Relaxed surfaces of NbGaSi (Cmcm)

Miller indices refer to the conventional cell with roughly a = 3.6 Å, b = 14.1 Å, c = 3.6 Å. A slab's termination, or an adsorbate's site, needn't be the most stable one. Unless it was free, the lattice is the bulk crystal's, which may come from another functional.

A (010) slab with O added as an adsorbate (Ga8Nb8OSi8), relaxed in RPBE with the first 16 atoms held:
25
Lattice="3.6501 3.6768 0 -3.6501 3.6768 0 0 0 27.3743" pbc="T T F"
Si 0 0.919 6.244
Si 0 4.596 6.244
Nb -1.825 2.758 6.691
Nb 1.825 2.758 6.691
Ga 0 2.758 8.857
Ga -1.825 4.596 8.856
Ga 1.825 4.596 8.856
Ga 0 6.434 8.857
Nb 0 0.919 11.072
Nb 0 4.596 11.072
Si -1.825 2.758 11.607
Si 1.825 2.758 11.607
Si -1.825 4.596 13.267
Si 1.825 4.596 13.267
Nb 0 2.758 13.803
Nb 0 6.434 13.803
Ga 0 0.904 15.939
Ga 0 4.608 16.042
Ga -1.818 2.766 16.055
Ga 1.818 2.766 16.055
Nb -2.096 4.623 18.204
Nb 2.096 4.623 18.204
Si 0 6.15 18.622
Si 0 3.371 18.941
O 0 1.734 19.483
